Relaxed crystal structures

Cs2BaO2 (Pbcn), relaxed in r2SCAN+rVV10:
{"group": "Pbcn", "cell": {"a": 11.079, "b": 6.846, "c": 7.251}, "sites": [["Cs", "8d", 0.157, 0.0889, 0.1007], ["Ba", "4c", 0, 0.5367, 0.25], ["O", "8d", 0.1082, 0.3094, 0.4661]]}

NaBa2CuO4 (I4/mmm), relaxed in r2SCAN+rVV10:
{"group": "I4/mmm", "cell": {"a": 5.893, "c": 7.263}, "sites": [["Ba", "4d", 0, 0.5, 0.25], ["Na", "2b", 0, 0, 0.5], ["Cu", "2a", 0, 0, 0], ["O", "8h", 0.2224, 0.2224, 0]]}

BaSr4O5 (I4/mmm), relaxed in r2SCAN+rVV10:
{"group": "I4/mmm", "cell": {"a": 3.698, "c": 26.117}, "sites": [["Ba", "2a", 0, 0, 0], ["O", "2b", 0, 0, 0.5], ["O", "4e", 0, 0, 0.105], ["Sr", "4e", 0, 0, 0.3964], ["Sr", "4e", 0, 0, 0.2013], ["O", "4e", 0, 0, 0.2994]]}

Ba2NiO3 (Immm), relaxed in r2SCAN:
{"group": "Immm", "cell": {"a": 3.9, "b": 3.91, "c": 12.987}, "sites": [["Ni", "2a", 0, 0, 0], ["O", "2b", 0.5, 0, 0], ["O", "4i", 0, 0, 0.1461], ["Ba", "4i", 0, 0, 0.3557]]}

Ba2HfSbO6 (Cmmm), relaxed in r2SCAN:
{"group": "Cmmm", "cell": {"a": 11.94, "b": 8.424, "c": 5.943}, "sites": [["Sb", "2a", 0, 0, 0], ["Sb", "2b", 0.5, 0, 0], ["Hf", "4h", 0.2465, 0, 0.5], ["Ba", "4e", 0.25, 0.25, 0], ["Ba", "4j", 0, 0.2554, 0.5], ["O", "4i", 0, 0.2333, 0], ["O", "4f", 0.25, 0.25, 0.5], ["O", "8o", 0.1189, 0, 0.2448], ["O", "8o", 0.3649, 0, 0.2584]]}

BaTe2O6 (P312), relaxed in r2SCAN+rVV10:
{"group": "P312", "cell": {"a": 5.56, "c": 5.575}, "sites": [["Ba", "1a", 0, 0, 0], ["Te", "1d", "1/3", "2/3", 0.5], ["Te", "1f", "2/3", "1/3", 0.5], ["O", "6l", 0.3638, 0.9671, 0.3016]]}

BaSnOTe (P4/nmm), relaxed in r2SCAN:
{"group": "P4/nmm", "origin": 2, "cell": {"a": 4.929, "c": 9.873}, "sites": [["Ba", "2a", 0.75, 0.25, 0], ["O", "2c", 0.25, 0.25, 0.1024], ["Sn", "2c", 0.25, 0.25, 0.3112], ["Te", "2c", 0.25, 0.25, 0.7169]]}
